Relaxed structures from a DFT study of Ga on C's site at the coherent twin boundary on (111) in C (Fd-3m)

They can include metastable forms and reference structures, such as a clean host or a free molecule. Learned potentials proposed many of the starting structures, and made any amorphous part.

A guest at one site (C431Ga), relaxed in r2SCAN:
432
Lattice="7.5515 -4.3599 0 0 8.7197 0 0 0 37.0507" pbc="T T T"
C 6.292 -2.18 1.494
C 0.001 0.001 1.491
C 2.517 0 1.495
C 5.033 0.001 1.491
C 7.55 0 1.494
C 1.258 2.18 1.495
C 3.775 2.18 1.495
C 6.293 2.18 1.494
C 2.517 4.358 1.491
C 5.035 4.36 1.494
C 1.258 6.539 1.494
C 3.775 6.539 1.494
C 5.034 -2.907 2.008
C 1.258 -0.727 2.007
C 3.775 -0.727 2.007
C 6.289 -0.725 2.004
C 0 1.453 2.007
C 2.517 1.453 2.011
C 5.034 1.453 2.007
C 1.258 3.633 2.007
C 3.775 3.633 2.007
C 6.296 3.635 2.004
C 0 5.813 2.008
C 2.517 5.809 2.004
C 5.034 -2.907 3.548
C 7.55 -2.905 3.546
C 3.775 -0.729 3.546
C 6.286 -0.723 3.54
C 5.036 1.455 3.546
C 1.256 3.634 3.546
C 3.778 3.634 3.546
C 6.299 3.637 3.54
C 0 5.813 3.548
C 2.517 5.806 3.54
C 1.259 7.991 3.546
C 2.517 1.453 3.554
C 7.539 -1.446 4.048
C 5.046 2.913 4.048
C 2.517 7.252 4.048
C 6.294 -3.631 4.061
C 5.032 -1.453 4.061
C 1.257 0.726 4.065
C 3.777 0.726 4.065
C 6.291 0.728 4.061
C 2.517 2.908 4.065
C 1.258 5.084 4.061
C 3.776 5.084 4.061
C 0.002 7.267 4.061
C 6.294 -3.629 5.604
C 5.03 -1.454 5.604
C 7.53 -1.441 5.572
C 1.252 0.723 5.607
C 3.782 0.723 5.607
C 6.292 0.731 5.604
C 2.517 2.913 5.607
C 5.056 2.919 5.572
C 1.255 5.083 5.604
C 3.778 5.083 5.604
C 2.517 7.242 5.572
C 0.004 7.265 5.604
C 6.284 -2.176 6.118
C -0.001 0 6.124
C 2.517 -0.044 6.099
C 5.034 0 6.124
C 7.544 0.006 6.118
C 1.22 2.202 6.099
C 3.813 2.202 6.099
C 6.301 2.183 6.118
C 2.517 4.36 6.124
C 5.042 4.366 6.118
C 1.257 6.53 6.118
C 3.777 6.53 6.118
C 2.517 -0.224 7.584
C 1.065 2.292 7.584
C 3.969 2.292 7.584
C 6.26 -2.174 7.67
C 0.002 0.001 7.667
C 5.032 0.001 7.667
C 7.529 0.025 7.67
C 6.326 2.186 7.67
C 2.517 4.357 7.667
C 5.056 4.385 7.67
C 1.247 6.508 7.67
C 3.787 6.508 7.67
C 5.034 -2.907 8.192
C 7.511 -2.887 8.184
C 3.779 -0.771 8.184
C 6.282 -0.721 8.193
Ga 2.517 1.453 8.227
C 5.075 1.473 8.184
C 6.303 3.639 8.193
C 1.221 3.659 8.184
C 3.813 3.659 8.184
C 0 5.813 8.192
C 2.517 5.801 8.193
C 1.255 7.948 8.184
C 5.034 -2.907 9.767
C 7.55 -2.9 9.771
C 3.77 -0.731 9.771
C 6.289 -0.725 9.765
C 5.035 1.46 9.771
C 1.252 3.631 9.771
C 3.782 3.631 9.771
C 6.296 3.635 9.765
C 0 5.813 9.767
C 2.517 5.809 9.765
C 1.264 7.988 9.771
C 2.517 1.453 10.006
C 6.291 -2.178 10.288
C 0.001 0.001 10.282
C 2.517 -0.014 10.348
C 5.032 0.001 10.282
C 7.549 0 10.288
C 1.247 2.187 10.348
C 3.787 2.187 10.348
C 6.294 2.182 10.288
C 2.517 4.358 10.282
C 5.036 4.36 10.288
C 1.259 6.538 10.288
C 3.774 6.538 10.288
C 6.29 -2.178 11.834
C 0 0 11.831
C 5.033 0 11.831
C 7.548 0.001 11.834
C 6.295 2.182 11.834
C 2.517 4.359 11.831
C 5.037 4.361 11.834
C 1.259 6.536 11.834
C 3.775 6.536 11.834
C 2.517 -0.026 11.867
C 1.236 2.193 11.867
C 3.798 2.193 11.867
C 6.293 -3.632 12.346
C 5.032 -1.454 12.346
C 6.292 0.728 12.346
C 1.257 5.085 12.346
C 3.776 5.085 12.346
C 0.001 7.266 12.346
C 7.541 -1.447 12.367
C 1.254 0.724 12.361
C 3.78 0.724 12.361
C 2.517 2.912 12.361
C 5.045 2.913 12.367
C 2.517 7.254 12.367
C 6.293 -3.632 13.89
C 5.033 -1.453 13.89
C 7.544 -1.449 13.899
C 1.256 0.725 13.896
C 3.778 0.725 13.896
C 6.292 0.727 13.89
C 2.517 2.91 13.896
C 5.041 2.911 13.899
C 1.258 5.085 13.89
C 3.776 5.085 13.89
C 0.001 7.267 13.89
C 2.517 7.258 13.899
C 5.034 -2.907 14.403
C 7.549 -2.906 14.408
C 3.776 -0.729 14.408
C 6.289 -0.725 14.409
C 2.517 1.453 14.406
C 5.036 1.454 14.408
C 1.256 3.634 14.408
C 3.777 3.634 14.408
C 6.296 3.635 14.409
C 0 5.813 14.403
C 2.517 5.809 14.409
C 1.258 7.991 14.408
C 5.034 -2.907 15.944
C 7.55 -2.906 15.946
C 3.776 -0.728 15.946
C 6.29 -0.725 15.947
C 2.517 1.453 15.945
C 5.035 1.453 15.946
C 1.258 3.634 15.946
C 3.776 3.634 15.946
C 6.295 3.634 15.947
C 0 5.813 15.944
C 2.517 5.81 15.947
C 1.258 7.992 15.946
C 6.292 -2.18 16.458
C 0 0 16.46
C 2.517 0 16.458
C 5.034 0 16.46
C 7.55 0 16.458
C 1.258 2.18 16.458
C 3.776 2.18 16.458
C 6.293 2.18 16.458
C 2.517 4.359 16.46
C 5.035 4.36 16.458
C 1.258 6.539 16.458
C 3.776 6.539 16.458
C 3.776 -2.18 17.997
C 6.292 -2.18 17.997
C 0 0 17.998
C 2.517 0 17.997
C 5.034 0 17.998
C 1.258 2.18 17.997
C 3.776 2.18 17.997
C 6.293 2.18 17.997
C -0.001 4.36 17.997
C 2.517 4.359 17.998
C 5.034 4.36 17.997
C 1.258 6.539 17.997
C 6.293 -3.633 18.511
C 2.517 -1.454 18.51
C 5.034 -1.453 18.511
C 1.258 0.727 18.511
C 3.775 0.727 18.511
C 6.293 0.727 18.511
C 0 2.907 18.51
C 2.517 2.906 18.511
C 5.034 2.907 18.51
C 1.258 5.086 18.511
C 3.776 5.086 18.511
C 0 7.266 18.511
C 6.293 -3.633 20.049
C 2.517 -1.453 20.049
C 5.034 -1.453 20.049
C 1.258 0.727 20.049
C 3.775 0.727 20.049
C 6.293 0.727 20.049
C 0 2.907 20.049
C 2.517 2.906 20.049
C 5.034 2.907 20.049
C 1.258 5.086 20.049
C 3.776 5.086 20.049
C 0 7.266 20.049
C 5.034 -2.907 20.562
C 1.258 -0.727 20.562
C 3.775 -0.727 20.562
C 6.293 -0.727 20.562
C 0 1.453 20.562
C 2.517 1.453 20.562
C 5.034 1.453 20.562
C 1.258 3.633 20.562
C 3.775 3.633 20.562
C 6.293 3.633 20.562
C 0 5.813 20.562
C 2.517 5.813 20.562
C 5.034 -2.907 22.101
C 1.258 -0.727 22.101
C 3.775 -0.727 22.101
C 6.293 -0.727 22.101
C 0 1.453 22.101
C 2.517 1.453 22.101
C 5.034 1.453 22.101
C 1.258 3.633 22.101
C 3.775 3.633 22.101
C 6.293 3.633 22.101
C 0 5.813 22.101
C 2.517 5.813 22.101
C 3.775 -2.18 22.614
C 6.293 -2.18 22.614
C 0 0 22.614
C 2.517 0 22.614
C 5.034 0 22.614
C 1.258 2.18 22.614
C 3.775 2.18 22.614
C 6.293 2.18 22.614
C 0 4.36 22.614
C 2.517 4.36 22.614
C 5.034 4.36 22.614
C 1.258 6.54 22.614
C 3.775 -2.18 24.153
C 6.293 -2.18 24.153
C 0 0 24.153
C 2.517 0 24.153
C 5.034 0 24.153
C 1.258 2.18 24.153
C 3.775 2.18 24.153
C 6.293 2.18 24.153
C 0 4.36 24.153
C 2.517 4.36 24.153
C 5.034 4.36 24.153
C 1.258 6.54 24.153
C 6.293 -3.633 24.666
C 2.517 -1.453 24.666
C 5.034 -1.453 24.666
C 1.258 0.727 24.666
C 3.775 0.727 24.666
C 6.293 0.727 24.666
C 0 2.906 24.666
C 2.517 2.906 24.666
C 5.034 2.906 24.666
C 1.258 5.086 24.666
C 3.775 5.086 24.666
C 0 7.266 24.666
C 6.293 -3.633 26.203
C 2.517 -1.453 26.203
C 5.034 -1.453 26.203
C 1.258 0.727 26.203
C 3.775 0.727 26.203
C 6.293 0.727 26.203
C 0 2.906 26.203
C 2.517 2.906 26.203
C 5.034 2.906 26.203
C 1.258 5.086 26.203
C 3.775 5.086 26.203
C 0 7.266 26.203
C 5.034 -2.907 26.72
C 1.258 -0.727 26.72
C 3.775 -0.727 26.72
C 6.293 -0.727 26.72
C 0 1.453 26.72
C 2.517 1.453 26.72
C 5.034 1.453 26.72
C 1.258 3.633 26.72
C 3.775 3.633 26.72
C 6.293 3.633 26.72
C 0 5.813 26.72
C 2.517 5.813 26.72
C 5.034 -2.907 28.283
C 1.258 -0.727 28.283
C 3.775 -0.727 28.283
C 6.293 -0.727 28.283
C 0 1.453 28.283
C 2.517 1.453 28.283
C 5.034 1.453 28.283
C 1.258 3.633 28.283
C 3.775 3.633 28.283
C 6.293 3.633 28.283
C 0 5.813 28.283
C 2.517 5.813 28.283
C 6.293 -3.633 28.799
C 2.517 -1.453 28.799
C 5.034 -1.453 28.799
C 1.258 0.727 28.799
C 3.775 0.727 28.799
C 6.293 0.727 28.799
C 0 2.906 28.799
C 2.517 2.906 28.799
C 5.034 2.906 28.799
C 1.258 5.086 28.799
C 3.775 5.086 28.799
C 0 7.266 28.799
C 6.293 -3.633 30.337
C 2.517 -1.453 30.337
C 5.034 -1.453 30.337
C 1.258 0.727 30.337
C 3.775 0.727 30.337
C 6.293 0.727 30.337
C 0 2.906 30.337
C 2.517 2.906 30.337
C 5.034 2.906 30.337
C 1.258 5.086 30.337
C 3.775 5.086 30.337
C 0 7.266 30.337
C 2.517 0 30.85
C 1.258 2.18 30.85
C 3.775 2.18 30.85
C 3.775 -2.18 30.85
C 6.293 -2.18 30.85
C 0 0 30.85
C 5.034 0 30.85
C 6.293 2.18 30.85
C 0 4.36 30.85
C 2.517 4.36 30.85
C 5.034 4.36 30.85
C 1.258 6.54 30.85
C 3.775 -2.18 32.389
C 6.293 -2.18 32.389
C 0 0 32.389
C 2.517 0 32.389
C 5.034 0 32.389
C 1.258 2.18 32.389
C 3.775 2.18 32.389
C 6.293 2.18 32.389
C 0 4.36 32.389
C 2.517 4.36 32.389
C 5.034 4.36 32.389
C 1.258 6.54 32.389
C 5.034 -2.907 32.902
C 1.258 -0.727 32.902
C 3.775 -0.727 32.902
C 6.293 -0.727 32.902
C 0 1.453 32.902
C 2.517 1.453 32.901
C 5.034 1.453 32.902
C 1.258 3.633 32.902
C 3.775 3.633 32.902
C 6.293 3.633 32.902
C 0 5.813 32.902
C 2.517 5.813 32.902
C 5.034 -2.907 34.441
C 1.258 -0.727 34.441
C 3.775 -0.727 34.441
C 6.293 -0.727 34.441
C 0 1.453 34.441
C 2.517 1.453 34.44
C 5.034 1.453 34.441
C 1.258 3.633 34.441
C 3.775 3.633 34.441
C 6.293 3.633 34.441
C 0 5.813 34.441
C 2.517 5.813 34.441
C 6.293 -3.633 34.953
C 2.517 -1.453 34.954
C 5.034 -1.453 34.953
C 1.259 0.727 34.953
C 3.775 0.727 34.953
C 6.293 0.727 34.953
C 0 2.906 34.954
C 2.517 2.906 34.953
C 5.034 2.906 34.954
C 1.258 5.086 34.953
C 3.775 5.086 34.953
C 0 7.266 34.953
C 6.293 -3.633 36.492
C 2.517 -1.453 36.493
C 5.034 -1.453 36.492
C 1.259 0.727 36.492
C 3.775 0.727 36.492
C 6.292 0.727 36.492
C 0 2.906 36.493
C 2.517 2.906 36.492
C 5.034 2.906 36.493
C 1.258 5.086 36.492
C 3.776 5.086 36.492
C 0 7.266 36.492
C 3.776 -2.18 37.005
C 6.292 -2.18 37.005
C 0.001 0 37.004
C 2.517 0 37.006
C 5.033 0 37.004
C 1.259 2.18 37.006
C 3.775 2.18 37.006
C 6.293 2.18 37.005
C 0 4.36 37.005
C 2.517 4.359 37.004
C 5.034 4.36 37.005
C 1.258 6.539 37.005

A guest at one site (C431Ga), relaxed in r2SCAN:
432
Lattice="7.5515 -4.3599 0 0 8.7197 0 0 0 37.0507" pbc="T T T"
C 3.773 -2.178 1.49
C 6.291 -2.178 1.491
C 0 0 1.494
C 2.519 0.001 1.491
C 5.034 0 1.495
C 1.26 2.181 1.491
C 3.779 2.182 1.49
C 6.293 2.178 1.491
C 0 4.357 1.49
C 2.517 4.36 1.495
C 5.032 4.361 1.491
C 1.259 6.538 1.491
C 5.028 -2.903 1.999
C 1.261 -0.728 2.004
C 3.776 -0.726 2.008
C 6.293 -0.727 2.008
C 0 1.456 2.004
C 2.524 1.457 1.999
C 5.035 1.453 2.008
C 1.259 3.633 2.008
C 3.776 3.634 2.008
C 6.29 3.632 2.004
C 0 5.805 1.999
C 2.517 5.813 2.008
C 5.025 -2.901 3.532
C 1.264 -0.73 3.54
C 0 1.459 3.54
C 2.527 1.459 3.532
C 6.288 3.63 3.54
C 0 5.802 3.532
C 3.776 -0.726 3.552
C 6.292 -0.727 3.552
C 5.035 1.453 3.552
C 1.26 3.633 3.552
C 3.775 3.634 3.552
C 2.517 5.812 3.552
C 6.27 -3.62 4.033
C 1.281 0.74 4.033
C 0 7.24 4.033
C 2.52 -1.455 4.066
C 5.033 -1.453 4.064
C 3.777 0.727 4.064
C 6.293 0.725 4.064
C 0 2.909 4.066
C 2.518 2.907 4.064
C 5.032 2.905 4.066
C 1.259 5.085 4.064
C 3.775 5.087 4.064
C 6.283 -3.627 5.555
C 2.521 -1.455 5.613
C 5.037 -1.454 5.612
C 1.269 0.733 5.555
C 3.774 0.725 5.612
C 6.292 0.729 5.612
C 0 2.911 5.613
C 2.515 2.906 5.612
C 5.031 2.904 5.613
C 1.26 5.089 5.612
C 3.777 5.085 5.612
C 0 7.255 5.555
C 0 0 5.892
C 3.782 -2.183 6.132
C 6.297 -2.176 6.127
C 2.519 -0.006 6.127
C 5.034 0 6.128
C 1.255 2.184 6.127
C 3.77 2.176 6.132
C 6.288 2.182 6.127
C 0 4.367 6.132
C 2.517 4.36 6.128
C 5.033 4.354 6.127
C 1.264 6.541 6.127
C 3.786 -2.186 7.68
C 6.286 -2.137 7.691
Ga 0 0 7.667
C 2.558 -0.015 7.691
C 5.034 0 7.675
C 1.266 2.223 7.691
C 3.766 2.174 7.68
C 6.259 2.152 7.691
C 4.994 4.344 7.691
C 0 4.371 7.68
C 2.517 4.36 7.675
C 1.292 6.512 7.691
C 5.036 -2.907 8.21
C 3.811 -0.729 8.2
C 6.278 -0.695 8.2
C 5.015 1.424 8.2
C 2.516 1.452 8.21
C 3.741 3.63 8.2
C 1.274 3.665 8.2
C 0 5.815 8.21
C 2.537 5.784 8.2
C 1.461 -0.843 8.3
C 0 1.687 8.3
C 6.091 3.516 8.3
C 5.037 -2.908 9.778
C 1.302 -0.752 9.798
C 3.787 -0.728 9.774
C 6.288 -0.716 9.774
C 5.028 1.444 9.774
C 0 1.503 9.798
C 2.515 1.452 9.778
C 1.263 3.644 9.774
C 3.764 3.632 9.774
C 6.25 3.608 9.798
C 0 5.816 9.778
C 2.524 5.804 9.774
C 3.779 -2.182 10.293
C 6.286 -2.167 10.312
C 0 0 10.292
C 2.532 -0.001 10.312
C 5.034 0 10.298
C 1.265 2.193 10.312
C 3.773 2.178 10.293
C 6.285 2.168 10.312
C 0 4.364 10.293
C 2.517 4.36 10.298
C 5.02 4.359 10.312
C 1.267 6.528 10.312
C 3.776 -2.18 11.837
C 6.288 -2.175 11.842
C 0 0 11.829
C 2.524 0.002 11.842
C 5.034 0 11.839
C 1.264 2.185 11.842
C 3.776 2.18 11.837
C 6.291 2.173 11.842
C 0 4.36 11.837
C 2.517 4.36 11.839
C 5.027 4.362 11.842
C 1.261 6.533 11.842
C 6.291 -3.632 12.35
C 1.261 0.728 12.35
C 0 7.264 12.35
C 2.519 -1.454 12.353
C 5.032 -1.452 12.355
C 3.778 0.728 12.355
C 6.293 0.724 12.355
C 0 2.908 12.353
C 2.52 2.908 12.355
C 5.033 2.906 12.353
C 1.259 5.084 12.355
C 3.773 5.088 12.355
C 6.293 -3.633 13.89
C 2.518 -1.454 13.892
C 5.033 -1.453 13.893
C 1.259 0.727 13.89
C 3.777 0.728 13.893
C 6.293 0.725 13.893
C 0 2.907 13.892
C 2.519 2.907 13.893
C 5.034 2.906 13.892
C 1.259 5.085 13.893
C 3.775 5.088 13.893
C 0 7.266 13.89
C 5.034 -2.906 14.405
C 1.259 -0.727 14.403
C 3.776 -0.726 14.406
C 6.293 -0.727 14.406
C 0 1.453 14.403
C 2.518 1.454 14.405
C 5.035 1.453 14.406
C 1.259 3.633 14.406
C 3.776 3.634 14.406
C 6.293 3.633 14.403
C 0 5.813 14.405
C 2.517 5.813 14.406
C 5.035 -2.907 15.944
C 1.259 -0.727 15.943
C 3.776 -0.726 15.944
C 6.293 -0.727 15.944
C 0 1.453 15.943
C 2.517 1.453 15.944
C 5.035 1.453 15.944
C 1.259 3.633 15.944
C 3.776 3.633 15.944
C 6.293 3.633 15.943
C 0 5.813 15.944
C 2.517 5.813 15.944
C 3.776 -2.18 16.457
C 6.293 -2.18 16.457
C 0 0 16.456
C 2.517 0 16.457
C 5.034 0 16.457
C 1.259 2.18 16.457
C 3.776 2.18 16.457
C 6.293 2.18 16.457
C 0 4.36 16.457
C 2.517 4.36 16.457
C 5.035 4.36 16.457
C 1.259 6.54 16.457
C 3.776 -2.18 17.996
C 6.293 -2.18 17.996
C 0 0 17.995
C 2.517 0 17.996
C 5.034 0 17.996
C 1.259 2.18 17.996
C 3.776 2.18 17.996
C 6.293 2.18 17.996
C 0 4.36 17.996
C 2.517 4.36 17.996
C 5.035 4.36 17.996
C 1.259 6.54 17.996
C 6.293 -3.633 18.508
C 2.517 -1.453 18.508
C 5.035 -1.453 18.509
C 1.259 0.727 18.508
C 3.776 0.727 18.509
C 6.293 0.727 18.509
C 0 2.907 18.508
C 2.517 2.907 18.509
C 5.035 2.907 18.508
C 1.259 5.087 18.509
C 3.776 5.087 18.509
C 0 7.267 18.508
C 6.293 -3.633 20.047
C 2.517 -1.453 20.047
C 5.035 -1.453 20.047
C 1.259 0.727 20.047
C 3.776 0.727 20.047
C 6.293 0.727 20.047
C 0 2.907 20.047
C 2.517 2.907 20.047
C 5.034 2.907 20.047
C 1.259 5.087 20.047
C 3.776 5.087 20.047
C 0 7.267 20.047
C 5.035 -2.907 20.56
C 1.259 -0.727 20.56
C 3.776 -0.727 20.56
C 6.293 -0.727 20.56
C 0 1.453 20.56
C 2.517 1.453 20.56
C 5.034 1.453 20.56
C 1.259 3.633 20.56
C 3.776 3.633 20.56
C 6.293 3.633 20.56
C 0 5.813 20.56
C 2.517 5.813 20.56
C 5.034 -2.907 22.099
C 1.259 -0.727 22.099
C 3.776 -0.727 22.099
C 6.293 -0.727 22.099
C 0 1.453 22.099
C 2.517 1.453 22.099
C 5.034 1.453 22.099
C 1.259 3.633 22.099
C 3.776 3.633 22.099
C 6.293 3.633 22.099
C 0 5.813 22.099
C 2.517 5.813 22.099
C 3.776 -2.18 22.612
C 6.293 -2.18 22.612
C 0 0 22.612
C 2.517 0 22.612
C 5.034 0 22.612
C 1.259 2.18 22.612
C 3.776 2.18 22.612
C 6.293 2.18 22.612
C 0 4.36 22.612
C 2.517 4.36 22.612
C 5.034 4.36 22.612
C 1.259 6.54 22.612
C 3.776 -2.18 24.151
C 6.293 -2.18 24.151
C 0 0 24.151
C 2.517 0 24.151
C 5.034 0 24.151
C 1.259 2.18 24.151
C 3.776 2.18 24.151
C 6.293 2.18 24.151
C 0 4.36 24.151
C 2.517 4.36 24.151
C 5.034 4.36 24.151
C 1.259 6.54 24.151
C 6.293 -3.633 24.664
C 2.517 -1.453 24.664
C 5.034 -1.453 24.664
C 1.259 0.727 24.664
C 3.776 0.727 24.664
C 6.293 0.727 24.664
C 0 2.907 24.664
C 2.517 2.907 24.664
C 5.034 2.907 24.664
C 1.259 5.087 24.664
C 3.776 5.087 24.664
C 0 7.266 24.664
C 6.293 -3.633 26.202
C 2.517 -1.453 26.202
C 5.034 -1.453 26.202
C 1.259 0.727 26.202
C 3.776 0.727 26.202
C 6.293 0.727 26.202
C 0 2.907 26.202
C 2.517 2.907 26.202
C 5.034 2.907 26.202
C 1.259 5.087 26.202
C 3.776 5.087 26.202
C 0 7.266 26.202
C 5.034 -2.907 26.718
C 1.259 -0.727 26.718
C 3.776 -0.727 26.718
C 6.293 -0.727 26.718
C 0 1.453 26.718
C 2.517 1.453 26.718
C 5.034 1.453 26.718
C 1.259 3.633 26.718
C 3.776 3.633 26.718
C 6.293 3.633 26.718
C 0 5.813 26.718
C 2.517 5.813 26.718
C 5.034 -2.907 28.281
C 1.259 -0.727 28.281
C 3.776 -0.727 28.281
C 6.293 -0.727 28.281
C 0 1.453 28.281
C 2.517 1.453 28.281
C 5.034 1.453 28.281
C 1.259 3.633 28.281
C 3.776 3.633 28.281
C 6.293 3.633 28.281
C 0 5.813 28.281
C 2.517 5.813 28.281
C 6.293 -3.633 28.797
C 2.517 -1.453 28.797
C 5.034 -1.453 28.797
C 1.259 0.727 28.797
C 3.776 0.727 28.797
C 6.293 0.727 28.797
C 0 2.907 28.797
C 2.517 2.907 28.797
C 5.034 2.907 28.797
C 1.259 5.087 28.797
C 3.776 5.087 28.797
C 0 7.266 28.797
C 6.293 -3.633 30.335
C 2.517 -1.453 30.335
C 5.034 -1.453 30.335
C 1.259 0.727 30.335
C 3.776 0.727 30.335
C 6.293 0.727 30.335
C 0 2.907 30.335
C 2.517 2.907 30.335
C 5.034 2.907 30.335
C 1.259 5.087 30.335
C 3.776 5.087 30.335
C 0 7.266 30.335
C 3.776 -2.18 30.848
C 6.293 -2.18 30.848
C 0 0 30.848
C 2.517 0 30.848
C 5.034 0 30.848
C 1.259 2.18 30.848
C 3.776 2.18 30.848
C 6.293 2.18 30.848
C 0 4.36 30.848
C 2.517 4.36 30.848
C 5.034 4.36 30.848
C 1.259 6.54 30.848
C 3.776 -2.18 32.387
C 6.293 -2.18 32.387
C 0 0 32.387
C 2.517 0 32.387
C 5.034 0 32.387
C 1.259 2.18 32.387
C 3.776 2.18 32.387
C 6.293 2.18 32.387
C 0 4.36 32.387
C 2.517 4.36 32.387
C 5.035 4.36 32.387
C 1.259 6.54 32.387
C 5.034 -2.907 32.9
C 1.259 -0.727 32.9
C 3.776 -0.727 32.9
C 6.293 -0.727 32.9
C 0 1.453 32.9
C 2.517 1.453 32.9
C 5.035 1.453 32.9
C 1.259 3.633 32.9
C 3.776 3.633 32.9
C 6.293 3.633 32.9
C 0 5.813 32.9
C 2.517 5.813 32.9
C 5.034 -2.906 34.439
C 1.259 -0.727 34.439
C 3.776 -0.726 34.439
C 6.293 -0.727 34.439
C 0 1.453 34.439
C 2.517 1.453 34.439
C 5.035 1.453 34.439
C 1.259 3.633 34.439
C 3.776 3.633 34.439
C 6.293 3.633 34.439
C 0 5.813 34.439
C 2.517 5.813 34.439
C 6.293 -3.633 34.952
C 2.517 -1.453 34.951
C 5.034 -1.453 34.952
C 1.259 0.727 34.952
C 3.776 0.727 34.952
C 6.293 0.726 34.952
C 0 2.906 34.951
C 2.518 2.907 34.952
C 5.035 2.907 34.951
C 1.259 5.086 34.952
C 3.776 5.087 34.952
C 0 7.266 34.952
C 6.293 -3.633 36.491
C 2.517 -1.453 36.489
C 5.034 -1.453 36.491
C 1.259 0.727 36.491
C 3.777 0.727 36.491
C 6.293 0.726 36.491
C 0 2.906 36.489
C 2.518 2.907 36.491
C 5.035 2.907 36.489
C 1.259 5.086 36.491
C 3.775 5.087 36.491
C 0 7.266 36.491
C 3.774 -2.179 37.002
C 6.292 -2.179 37.003
C 0 0 37.005
C 2.518 0 37.003
C 5.034 0 37.005
C 1.259 2.181 37.003
C 3.778 2.181 37.002
C 6.293 2.179 37.003
C 0 4.358 37.002
C 2.517 4.36 37.005
C 5.034 4.36 37.003
C 1.259 6.539 37.003
